Relaxed structures from a DFT study of interstitial H near the interface of SiO2 on Si(001) under 1.5% biaxial tension

They can include metastable forms and reference structures, such as a clean host or a free molecule. Learned potentials proposed many of the starting structures, and made any amorphous part.

A periodic cell (H7O69Si133, charge +1), relaxed in r2SCAN:
209
Lattice="11.0519 0 0 0 11.0519 0 0.5807 0.1501 29.684" pbc="T T T"
O 2.859 8.337 0.148
O 8.456 2.762 0.252
Si 1.699 7.237 0.607
Si 3.984 9.468 0.626
Si 1.326 1.296 0.713
Si 4.463 4.196 0.669
Si 9.296 9.262 0.726
Si 7.366 1.624 0.772
Si 9.577 3.837 0.836
Si 7.592 7.518 0.759
Si 2.876 5.531 1.849
Si 8.459 5.618 1.946
Si 0.101 8.35 1.95
Si 5.677 8.353 1.91
Si 2.878 0.037 1.969
Si 0.067 2.671 2.144
Si 5.768 2.829 2.051
Si 8.433 11.031 2.063
Si 4.307 6.896 3.24
Si 4.303 1.415 3.304
Si 1.522 4.163 3.289
Si 9.873 6.904 3.343
Si 1.482 9.72 3.328
Si 7.096 4.247 3.371
Si 6.96 9.729 3.368
Si 9.793 1.303 3.475
Si 2.911 2.795 4.648
Si 2.908 8.294 4.601
Si 8.416 8.306 4.641
Si 5.633 0.053 4.72
Si 8.434 2.794 4.708
Si 0.177 5.529 4.691
Si 5.656 5.57 4.683
Si 0.152 11.029 4.772
Si 1.536 1.41 6.032
Si 7.036 1.427 6.047
Si 4.285 4.172 6.017
Si 9.839 4.151 6.038
Si 1.555 6.926 6.009
Si 7.048 6.943 6.023
Si 4.255 9.679 6.008
Si 9.787 9.653 6.051
Si 0.154 2.771 7.392
Si 5.661 2.802 7.378
Si 8.436 5.538 7.353
Si 2.917 5.55 7.378
Si 0.144 8.28 7.361
Si 5.657 8.322 7.365
Si 2.894 11.065 7.366
Si 8.422 11.075 7.38
Si 4.278 1.407 8.695
Si 9.811 1.392 8.741
Si 1.54 4.153 8.723
Si 7.061 4.169 8.72
Si 4.297 6.935 8.735
Si 9.824 6.899 8.706
Si 1.508 9.68 8.708
Si 7.027 9.704 8.723
Si 8.424 8.285 10.019
Si 5.638 0.053 10.053
Si 2.928 2.776 10.068
Si 8.426 2.786 10.085
Si 5.692 5.547 10.071
Si 11.2 5.517 10.055
Si 2.895 8.321 10.069
Si 11.196 11.048 10.074
Si 1.554 1.379 11.402
Si 6.994 1.428 11.422
Si 4.322 4.16 11.418
Si 9.832 4.158 11.431
Si 1.533 6.887 11.395
Si 7.076 6.925 11.418
Si 9.785 9.644 11.375
Si 4.261 9.742 11.41
Si 11.239 2.754 12.725
Si 11.145 8.22 12.704
Si 5.667 8.351 12.684
Si 8.355 11.018 12.667
Si 2.957 5.541 12.751
Si 8.457 5.544 12.796
Si 2.901 11.095 12.831
Si 5.661 2.822 12.851
Si 9.761 1.335 13.914
Si 1.46 9.583 14.003
Si 1.598 4.125 14.077
Si 4.339 7.003 14.055
Si 7.002 9.681 14.092
Si 4.28 1.45 14.244
Si 7.088 4.218 14.201
Si 9.832 6.896 14.187
Si 11.051 10.922 15.234
Si 8.535 2.717 15.369
Si 11.284 5.461 15.442
Si 2.856 8.288 15.384
Si 5.83 5.83 15.482
Si 8.408 8.338 15.462
Si 5.692 11.082 15.51
Si 3.099 3.04 15.607
O 1.07 0.902 15.936
Si 10.285 3.689 16.626
Si 7.41 1.174 16.744
Si 4.269 4.716 16.72
Si 1.816 6.645 16.746
Si 4.101 9.77 16.696
Si 9.537 9.918 16.738
Si 7.031 7.231 17.023
Si 0.85 2.039 17.065
O 2.363 2.644 17.08
O 3.055 5.697 17.29
O 8.481 11.079 17.274
H 3.226 10.676 17.498
O 6.877 2.063 18.021
O 5.093 4.082 17.991
H 9.873 4.069 17.996
O 1.037 7.276 18.047
Si 5.517 8.656 18.131
O 10.129 9.119 18.06
O 0.377 1.226 18.39
Si 6.415 3.465 18.68
O 7.642 4.547 18.738
O 9.652 6.565 18.811
Si 10.741 7.789 18.768
Si 8.073 6.123 18.895
O 6.129 9.908 19.036
O 4.897 7.615 19.297
Si 11.154 1.195 19.969
O 5.967 3.123 20.19
O 9.558 1.13 20.31
O 11.176 8.236 20.271
O 7.726 6.446 20.5
Si 5.85 10.498 20.515
O 4.867 0.724 20.603
O 0.765 2.545 20.555
O 0.752 10.876 20.576
O 3.388 2.875 20.812
Si 4.632 7.807 20.858
Si 4.871 2.292 21.026
O 7.254 10.95 21.137
O 1.784 4.924 21.221
O 3.141 7.325 21.244
Si 11.135 9.545 21.224
O 5.119 9.262 21.343
Si 8.797 0.229 21.432
Si 1.926 3.283 21.383
O 9.579 9.869 21.556
O 5.539 6.67 21.79
Si 7.176 6.148 21.973
Si 2.41 6.129 22.076
H 4.826 6.069 22.301
O 7.061 4.609 22.438
O 5.354 2.515 22.563
O 0.864 9.205 22.598
O 8.864 1.04 22.817
O 1.71 2.814 22.905
O 3.715 5.456 22.872
O 7.805 7.049 23.143
O 1.418 6.719 23.18
Si 6.324 3.497 23.405
H 2.12 3.278 23.642
Si 0.696 8.073 23.738
O 10.197 7.731 23.943
Si 8.25 1.238 24.288
O 7.345 2.596 24.258
O 5.421 4.376 24.427
Si 4.044 5.197 24.477
Si 8.742 7.316 24.469
O 7.366 10.967 24.668
O 2.784 4.343 25.007
O 4.222 6.66 25.097
O 1.358 8.545 25.116
O 9.502 1.49 25.276
O 8.849 5.913 25.279
O 8.156 8.531 25.375
H 2.841 10.581 25.404
O 5.629 8.918 25.461
Si 7.053 9.705 25.661
O 0.817 2.772 25.873
Si 2.211 9.481 26.144
Si 4.716 7.775 26.188
Si 2.091 3.656 26.331
Si 10.382 2.289 26.375
O 9.572 3.671 26.7
Si 9.149 5.246 26.739
O 3.391 8.515 26.759
O 3.24 2.736 26.985
O 5.432 4.23 27.131
O 7.038 10.369 27.14
O 1.68 4.875 27.288
O 5.577 6.919 27.27
O 1.214 10.111 27.255
O 10.374 6.1 27.401
O 5.459 1.499 27.454
O 10.634 1.205 27.561
O 7.769 5.389 27.565
Si 4.679 2.897 27.714
Si 6.183 5.507 27.833
Si 6.249 0.272 28.199
Si 0.62 5.614 28.267
Si 11.275 10.922 28.263
O 10.146 9.899 28.83
O 1.434 6.817 28.976
H 7.888 7.429 29.006
O 5.194 10.375 28.983
O 7.332 0.981 29.158
O 4.483 3.21 29.288
O 11.109 4.511 29.292
H 2.44 2.336 29.359
O 5.911 5.416 29.427
O 1.022 0.318 29.587

A periodic cell (H7O69Si133, charge -1), relaxed in r2SCAN:
209
Lattice="11.0519 0 0 0 11.0519 0 0.5807 0.1501 29.684" pbc="T T T"
O 8.454 2.721 0.248
O 2.864 8.301 0.164
Si 4.477 4.149 0.618
Si 1.709 7.189 0.592
Si 3.992 9.434 0.614
Si 1.319 1.262 0.686
Si 7.367 1.571 0.742
Si 7.592 7.484 0.742
Si 9.307 9.221 0.705
Si 9.571 3.799 0.833
Si 2.89 5.484 1.824
Si 8.448 5.582 1.935
Si 0.104 8.306 1.934
Si 5.679 8.318 1.901
Si 2.872 11.057 1.95
Si 5.766 2.786 2.021
Si 8.437 10.991 2.045
Si 0.061 2.628 2.135
Si 4.303 6.859 3.223
Si 4.295 1.386 3.284
Si 1.52 4.13 3.267
Si 9.864 6.872 3.328
Si 1.476 9.689 3.311
Si 7.082 4.21 3.353
Si 6.959 9.699 3.353
Si 9.785 1.267 3.466
Si 2.904 2.766 4.632
Si 2.902 8.264 4.584
Si 8.41 8.277 4.63
Si 5.626 0.026 4.701
Si 8.425 2.765 4.693
Si 0.172 5.498 4.673
Si 5.648 5.538 4.67
Si 0.145 10.996 4.761
Si 1.526 1.386 6.018
Si 7.023 1.404 6.034
Si 4.272 4.147 6.006
Si 9.829 4.127 6.023
Si 1.544 6.902 5.994
Si 7.038 6.917 6.011
Si 9.776 9.628 6.042
Si 4.245 9.655 5.991
Si 8.427 5.516 7.342
Si 5.648 2.781 7.367
Si 11.195 2.75 7.379
Si 2.904 5.53 7.367
Si 5.644 8.302 7.352
Si 11.185 8.257 7.351
Si 2.884 11.043 7.353
Si 8.409 11.054 7.369
Si 4.261 1.391 8.685
Si 9.795 1.377 8.73
Si 1.523 4.138 8.714
Si 7.045 4.153 8.709
Si 4.28 6.921 8.723
Si 9.808 6.882 8.698
Si 1.493 9.663 8.696
Si 7.01 9.689 8.714
Si 8.406 8.272 10.011
Si 5.621 11.093 10.046
Si 2.912 2.765 10.059
Si 8.409 2.772 10.078
Si 5.677 5.539 10.058
Si 11.183 5.504 10.051
Si 2.877 8.307 10.062
Si 11.18 11.035 10.062
Si 1.532 1.371 11.392
Si 6.974 1.421 11.419
Si 4.304 4.158 11.406
Si 9.807 4.152 11.427
Si 1.511 6.881 11.394
Si 7.054 6.918 11.413
Si 9.764 9.637 11.365
Si 4.24 9.733 11.402
Si 11.214 2.746 12.715
Si 2.943 5.54 12.745
Si 11.115 8.215 12.702
Si 5.645 8.347 12.68
Si 8.333 11.007 12.662
Si 5.645 2.833 12.842
Si 8.433 5.541 12.797
Si 2.88 11.089 12.82
Si 9.732 1.335 13.909
Si 1.434 9.581 13.995
Si 1.571 4.126 14.06
Si 4.324 6.999 14.061
Si 6.985 9.669 14.093
Si 4.261 1.459 14.22
Si 7.056 4.235 14.215
Si 9.792 6.904 14.195
Si 11.016 10.917 15.228
Si 8.51 2.725 15.366
Si 11.261 5.467 15.423
Si 2.837 8.295 15.373
Si 5.825 5.868 15.515
Si 8.344 8.31 15.497
Si 5.675 11.099 15.477
Si 3.076 3.047 15.586
O 1.028 0.907 15.921
Si 10.264 3.701 16.616
Si 4.078 9.808 16.649
Si 7.379 1.184 16.745
Si 4.249 4.722 16.702
Si 1.785 6.653 16.741
Si 9.499 9.905 16.727
O 2.338 2.642 17.046
Si 0.82 2.044 17.059
Si 7.004 7.229 17.131
O 8.459 11.087 17.241
O 3.016 5.686 17.252
H 3.172 10.741 17.378
O 5.072 4.06 17.939
O 6.846 2.07 18.005
H 9.853 4.097 17.977
O 0.985 7.274 18.015
O 10.103 9.114 18.029
Si 5.456 8.714 18.127
O 11.387 1.248 18.378
O 7.636 4.546 18.646
Si 6.402 3.491 18.673
O 9.613 6.566 18.797
Si 10.693 7.78 18.771
O 6.099 9.991 18.963
Si 8.047 6.091 19.103
O 4.726 7.748 19.224
Si 11.117 1.255 19.974
O 5.937 3.185 20.167
O 11.16 8.276 20.236
O 9.516 1.216 20.296
Si 5.764 10.578 20.449
O 4.798 0.821 20.463
O 0.756 2.607 20.504
O 0.686 10.923 20.57
O 7.796 6.252 20.659
O 3.357 2.957 20.81
Si 4.655 7.838 20.856
Si 4.836 2.354 21
O 7.173 11.065 21.063
O 1.742 5.018 21.158
O 3.131 7.391 21.225
O 4.991 9.395 21.248
Si 11.052 9.579 21.191
Si 8.722 0.276 21.374
Si 1.891 3.392 21.353
O 9.479 9.899 21.416
O 5.683 6.89 21.574
Si 2.455 6.178 22.052
Si 7.048 6.235 22.298
O 5.358 2.46 22.525
O 7.088 4.545 22.47
O 0.714 9.268 22.593
O 8.837 1.001 22.804
O 1.627 2.918 22.87
O 3.623 5.387 22.853
O 8.393 7.066 22.937
O 1.429 6.8 23.136
Si 6.305 3.479 23.386
H 2.044 3.396 23.597
H 6.357 6.412 23.654
Si 0.803 8.156 23.759
Si 8.213 1.202 24.27
O 7.283 2.522 24.278
Si 4.026 5.161 24.389
Si 8.905 7.298 24.442
O 10.429 7.826 24.395
O 5.316 4.211 24.453
O 7.369 10.905 24.666
O 1.716 8.765 24.938
O 2.746 4.325 25
O 4.148 6.573 25.157
O 9.483 1.454 25.258
O 8.913 5.874 25.268
O 8.143 8.447 25.348
O 5.617 8.865 25.445
Si 7.059 9.618 25.619
H 3.099 10.728 25.73
O 0.837 2.696 25.871
Si 4.731 7.695 26.161
Si 2.383 9.533 26.187
Si 10.387 2.236 26.338
Si 2.111 3.603 26.293
O 9.611 3.626 26.71
Si 9.187 5.207 26.707
O 3.461 8.473 26.833
O 3.269 2.686 26.956
O 5.509 4.153 27.133
O 7.043 10.281 27.124
O 1.24 10.037 27.248
O 1.697 4.768 27.33
O 5.626 6.861 27.252
O 5.478 1.435 27.444
O 10.404 6.049 27.418
O 10.633 1.139 27.532
O 7.824 5.344 27.576
Si 4.708 2.843 27.671
Si 6.232 5.456 27.798
Si 6.271 0.203 28.159
Si 11.295 10.868 28.221
Si 0.644 5.55 28.26
O 10.167 9.85 28.82
O 1.459 6.761 28.972
H 7.883 7.394 28.993
O 5.211 10.337 28.988
O 7.351 0.912 29.138
O 4.494 3.158 29.257
O 11.13 4.486 29.333
H 2.442 2.32 29.354
O 5.937 5.37 29.405
O 1.028 0.281 29.561

A periodic cell (H7O69Si133, charge -1), relaxed in r2SCAN:
209
Lattice="11.0519 0 0 0 11.0519 0 0.5807 0.1501 29.684" pbc="T T T"
O 2.838 8.325 0.151
O 8.433 2.754 0.258
Si 4.448 4.203 0.648
Si 1.67 7.228 0.593
Si 3.964 9.459 0.615
Si 1.3 1.296 0.693
Si 7.579 7.517 0.749
Si 9.287 9.268 0.707
Si 7.339 1.616 0.763
Si 9.551 3.832 0.838
Si 2.853 5.522 1.839
Si 8.439 5.615 1.947
Si 0.084 8.348 1.944
Si 5.66 8.345 1.903
Si 2.852 0.031 1.955
Si 5.752 2.837 2.041
Si 0.041 2.657 2.141
Si 8.414 11.026 2.056
Si 4.29 6.884 3.233
Si 4.286 1.412 3.289
Si 1.504 4.151 3.282
Si 9.859 6.9 3.339
Si 1.469 9.713 3.325
Si 7.082 4.24 3.374
Si 6.946 9.72 3.361
Si 9.773 1.292 3.476
Si 2.897 2.786 4.643
Si 2.898 8.287 4.599
Si 8.404 8.299 4.64
Si 5.619 0.048 4.71
Si 8.421 2.787 4.71
Si 0.165 5.521 4.687
Si 5.64 5.563 4.683
Si 0.139 11.02 4.771
Si 1.526 1.401 6.03
Si 7.024 1.417 6.047
Si 9.831 4.142 6.04
Si 4.274 4.16 6.018
Si 1.547 6.916 6.009
Si 7.038 6.934 6.023
Si 4.248 9.672 6.007
Si 9.777 9.643 6.053
Si 0.15 2.763 7.395
Si 5.653 2.792 7.38
Si 2.91 5.54 7.381
Si 8.429 5.53 7.355
Si 5.652 8.315 7.369
Si 11.189 8.27 7.364
Si 2.887 11.057 7.367
Si 8.415 11.066 7.383
Si 4.273 1.396 8.7
Si 9.809 1.382 8.745
Si 1.537 4.141 8.731
Si 7.057 4.159 8.723
Si 4.294 6.923 8.738
Si 9.82 6.887 8.711
Si 1.505 9.669 8.712
Si 7.027 9.693 8.731
Si 8.426 8.274 10.032
Si 2.931 2.767 10.079
Si 8.425 2.777 10.089
Si 5.692 5.537 10.078
Si 11.199 5.508 10.063
Si 2.894 8.31 10.074
Si 11.197 11.038 10.081
Si 5.634 11.092 10.058
Si 1.561 1.365 11.413
Si 6.993 1.417 11.422
Si 9.832 4.148 11.44
Si 4.326 4.151 11.434
Si 1.536 6.877 11.403
Si 7.076 6.913 11.431
Si 9.794 9.63 11.389
Si 4.264 9.725 11.42
Si 11.247 2.745 12.73
Si 11.161 8.208 12.725
Si 5.666 8.333 12.704
Si 8.348 11.003 12.665
Si 2.964 5.541 12.766
Si 8.46 5.533 12.811
Si 2.911 11.078 12.844
Si 5.672 2.81 12.862
Si 9.762 1.319 13.898
Si 1.495 9.554 14.034
Si 1.609 4.12 14.085
Si 4.347 6.987 14.094
Si 7.01 9.664 14.103
Si 7.093 4.208 14.222
Si 9.835 6.887 14.203
Si 4.302 1.426 14.254
Si 11.062 10.911 15.214
Si 8.556 2.701 15.365
Si 11.296 5.457 15.455
Si 5.848 5.825 15.518
Si 2.908 8.299 15.454
Si 8.405 8.322 15.476
Si 5.705 11.054 15.531
Si 3.133 3.035 15.602
O 1.08 0.944 15.832
Si 10.303 3.672 16.631
Si 7.424 1.161 16.74
Si 9.555 9.909 16.732
Si 4.288 4.699 16.76
Si 1.826 6.642 16.777
Si 4.166 9.768 16.807
Si 0.875 2.017 17.032
Si 7.021 7.24 17.049
O 2.388 2.621 17.052
O 8.509 11.078 17.25
O 3.041 5.654 17.28
H 3.228 10.726 17.459
O 6.868 2.083 17.952
H 9.873 4.04 17.995
O 5.086 4.052 18.022
O 10.156 9.09 18.017
O 1.036 7.255 18.066
O 0.417 1.138 18.301
Si 5.537 8.61 18.297
Si 6.426 3.443 18.709
O 7.642 4.536 18.689
O 9.641 6.526 18.73
Si 10.715 7.754 18.768
Si 8.058 6.108 18.915
O 4.861 7.425 19.223
O 6.257 9.7 19.252
Si 11.264 1.159 19.907
O 6.046 3.069 20.207
O 9.711 1.313 20.296
O 11.054 8.198 20.281
O 1.006 2.444 20.416
O 7.76 6.426 20.491
O 0.756 10.791 20.478
O 7.303 0.369 20.609
O 4.878 0.674 20.786
O 3.526 2.942 20.826
Si 4.5 7.734 20.8
Si 5.9 10.391 20.783
O 4.524 9.304 21.01
Si 4.961 2.24 21.083
O 3.017 7.131 21.071
Si 8.739 0.402 21.24
O 1.674 4.819 21.235
Si 11.018 9.556 21.175
Si 2.034 3.226 21.362
O 9.476 9.993 21.387
O 5.555 6.912 21.752
Si 7.026 6.283 21.939
Si 2.373 6.032 22.038
H 6.485 9.829 22.04
O 7.011 4.725 22.431
O 5.413 2.549 22.617
O 0.692 9.233 22.581
O 8.758 1.06 22.731
O 1.786 2.671 22.863
O 3.573 5.323 22.869
O 1.371 6.726 23.105
O 7.799 7.104 23.119
Si 6.338 3.604 23.402
H 2.176 3.158 23.593
Si 0.662 8.059 23.682
O 10.193 7.694 24.024
Si 8.219 1.301 24.21
O 7.394 2.708 24.259
Si 4.02 5.214 24.398
Si 8.695 7.335 24.44
O 5.421 4.427 24.465
O 7.335 11.052 24.694
O 4.169 6.687 25.043
O 1.38 8.563 25.038
O 2.817 4.339 25.069
O 9.514 1.509 25.184
O 8.759 5.939 25.296
O 8.137 8.574 25.355
O 5.607 8.95 25.445
H 2.83 10.617 25.4
Si 7.032 9.743 25.615
O 0.807 2.779 25.868
Si 4.689 7.779 26.117
Si 2.201 9.483 26.085
Si 10.358 2.291 26.308
Si 2.086 3.656 26.33
O 9.547 3.669 26.676
Si 9.1 5.241 26.715
O 3.378 8.53 26.733
O 3.187 2.709 27.046
O 5.402 4.206 27.146
O 7.018 10.359 27.134
O 5.55 6.909 27.215
O 1.185 10.091 27.214
O 1.651 4.854 27.317
O 10.329 6.083 27.407
O 10.589 1.193 27.505
O 5.429 1.484 27.463
O 7.739 5.361 27.591
Si 4.647 2.88 27.716
Si 6.145 5.507 27.797
Si 6.232 0.258 28.178
Si 11.258 10.926 28.201
Si 0.581 5.605 28.256
O 10.14 9.909 28.823
O 1.389 6.815 28.98
H 7.874 7.414 29.001
O 5.181 10.367 28.989
O 7.305 0.966 29.162
O 4.484 3.186 29.305
O 11.085 4.519 29.315
H 2.438 2.378 29.395
O 5.855 5.443 29.403
O 1.016 0.343 29.523

A periodic cell (H7O69Si133, charge -1), relaxed in r2SCAN:
209
Lattice="11.0519 0 0 0 11.0519 0 0.5807 0.1501 29.684" pbc="T T T"
O 2.874 8.339 0.183
O 8.46 2.765 0.255
Si 1.712 7.241 0.619
Si 3.998 9.475 0.632
Si 1.31 1.3 0.688
Si 7.368 1.615 0.739
Si 4.473 4.193 0.667
Si 9.303 9.272 0.709
Si 9.581 3.843 0.829
Si 7.591 7.528 0.754
Si 2.879 5.524 1.851
Si 8.451 5.619 1.937
Si 0.1 8.354 1.947
Si 5.679 8.352 1.918
Si 2.864 0.041 1.956
Si 5.776 2.822 2.042
Si 0.056 2.662 2.142
Si 8.43 11.032 2.053
Si 4.304 6.89 3.239
Si 4.296 1.416 3.29
Si 1.514 4.158 3.282
Si 9.866 6.906 3.333
Si 1.478 9.724 3.324
Si 7.094 4.243 3.365
Si 6.96 9.732 3.365
Si 9.783 1.3 3.473
Si 2.904 2.791 4.639
Si 2.901 8.291 4.594
Si 8.411 8.304 4.636
Si 5.622 0.052 4.71
Si 8.427 2.792 4.705
Si 0.168 5.525 4.681
Si 5.65 5.563 4.678
Si 0.143 11.026 4.768
Si 1.528 1.407 6.024
Si 7.023 1.425 6.04
Si 9.832 4.148 6.033
Si 4.276 4.167 6.011
Si 1.545 6.923 6
Si 7.041 6.939 6.016
Si 9.778 9.65 6.047
Si 4.245 9.676 6
Si 8.425 5.533 7.346
Si 0.145 2.766 7.385
Si 5.648 2.796 7.372
Si 2.905 5.545 7.37
Si 5.645 8.316 7.357
Si 11.185 8.274 7.355
Si 2.883 11.059 7.358
Si 8.408 11.07 7.372
Si 4.263 1.4 8.687
Si 9.798 1.387 8.732
Si 1.528 4.148 8.716
Si 7.048 4.164 8.712
Si 4.284 6.928 8.727
Si 9.811 6.893 8.699
Si 1.495 9.675 8.7
Si 7.013 9.698 8.714
Si 11.186 5.51 10.047
Si 8.406 8.276 10.01
Si 5.622 11.097 10.044
Si 2.913 2.768 10.06
Si 8.411 2.779 10.076
Si 5.677 5.539 10.063
Si 2.879 8.314 10.059
Si 11.179 11.04 10.066
Si 1.536 1.373 11.393
Si 6.979 1.42 11.412
Si 4.308 4.149 11.41
Si 9.814 4.153 11.422
Si 1.517 6.881 11.385
Si 7.059 6.917 11.412
Si 9.763 9.635 11.365
Si 4.245 9.733 11.399
Si 11.217 2.748 12.715
Si 2.943 5.534 12.737
Si 11.117 8.206 12.692
Si 5.647 8.341 12.675
Si 8.331 11.006 12.659
Si 5.65 2.813 12.843
Si 8.438 5.534 12.792
Si 2.882 11.084 12.818
Si 9.735 1.33 13.9
Si 4.325 6.986 14.047
Si 1.434 9.569 13.98
Si 1.576 4.126 14.061
Si 6.98 9.665 14.087
Si 4.269 1.433 14.227
Si 7.068 4.213 14.204
Si 9.805 6.888 14.188
Si 11.032 10.917 15.21
Si 8.511 2.702 15.367
Si 11.26 5.449 15.441
Si 2.823 8.268 15.353
Si 5.828 5.84 15.488
Si 8.372 8.319 15.465
Si 5.657 11.052 15.505
Si 3.097 3.043 15.567
O 1.063 0.911 15.868
Si 10.275 3.662 16.618
Si 7.373 1.152 16.736
Si 4.259 4.712 16.701
Si 1.79 6.641 16.745
Si 4.061 9.726 16.677
Si 9.52 9.908 16.715
Si 0.86 2.02 17.035
O 2.367 2.637 17.029
Si 7.014 7.221 17.06
O 8.46 11.066 17.235
O 3.034 5.685 17.252
H 3.165 10.651 17.43
O 5.075 4.051 17.946
O 6.835 2.04 17.992
H 9.877 4.04 17.989
O 1.029 7.29 18.035
O 10.123 9.107 18.01
Si 5.443 8.614 18.154
O 0.425 1.189 18.341
O 7.634 4.513 18.636
Si 6.393 3.449 18.67
O 9.652 6.551 18.739
Si 10.721 7.79 18.766
Si 8.085 6.072 18.931
O 6.001 9.942 18.943
O 4.882 7.581 19.306
Si 11.163 1.205 19.93
O 9.558 1.132 20.164
O 5.948 3.131 20.167
O 11.112 8.277 20.252
O 0.763 2.57 20.481
O 7.829 6.29 20.523
Si 5.794 10.498 20.466
O 0.76 10.894 20.547
O 4.847 0.75 20.565
O 3.366 2.885 20.764
Si 4.696 7.733 20.925
O 7.263 10.898 20.931
Si 4.849 2.31 21.032
O 1.757 4.961 21.13
Si 11.102 9.591 21.223
Si 8.747 0.31 21.336
Si 1.912 3.333 21.331
O 3.164 7.318 21.254
O 5.075 9.278 21.284
O 9.569 9.97 21.544
O 5.651 6.738 21.755
Si 7.119 6.09 21.99
Si 2.441 6.106 22.064
O 7.07 4.544 22.46
O 8.647 1.268 22.591
O 5.312 2.513 22.553
O 0.841 9.222 22.573
O 1.663 2.863 22.85
O 3.594 5.306 22.867
O 1.386 6.727 23.117
O 7.853 6.971 23.134
Si 6.367 3.402 23.44
H 2.098 3.309 23.585
Si 0.681 8.07 23.696
O 10.189 7.757 23.964
Si 8.359 1.01 24.223
O 7.31 2.444 24.271
H 9.268 10.838 24.277
O 5.434 4.319 24.44
Si 4.062 5.142 24.396
Si 8.723 7.331 24.453
O 7.035 11.013 24.643
O 2.826 4.303 25.05
O 4.203 6.602 25.072
O 1.365 8.549 25.07
O 9.464 1.814 25.213
O 8.883 5.967 25.344
O 8.061 8.535 25.322
O 5.535 8.886 25.484
H 2.88 10.554 25.45
Si 6.948 9.717 25.584
O 0.837 2.796 25.927
Si 2.199 9.447 26.128
Si 4.654 7.712 26.163
Si 10.365 2.371 26.363
Si 2.109 3.677 26.352
Si 9.165 5.313 26.794
O 3.324 8.434 26.775
O 9.667 3.773 26.875
O 3.222 2.751 27.075
O 7.014 10.315 27.125
O 5.477 4.19 27.175
O 1.189 10.091 27.238
O 1.678 4.909 27.304
O 5.514 6.883 27.286
O 10.586 1.209 27.521
O 5.439 1.47 27.481
O 10.363 6.194 27.505
O 7.772 5.443 27.617
Si 4.689 2.878 27.73
Si 6.179 5.506 27.835
Si 6.264 0.242 28.161
Si 11.253 10.945 28.203
Si 0.628 5.644 28.279
O 10.141 9.92 28.832
O 1.456 6.837 29.003
H 7.868 7.447 29.008
O 5.219 10.372 29.013
O 7.347 0.958 29.14
O 4.51 3.183 29.322
H 2.451 2.383 29.393
O 11.157 4.55 29.35
O 5.906 5.425 29.446
O 1.016 0.347 29.534
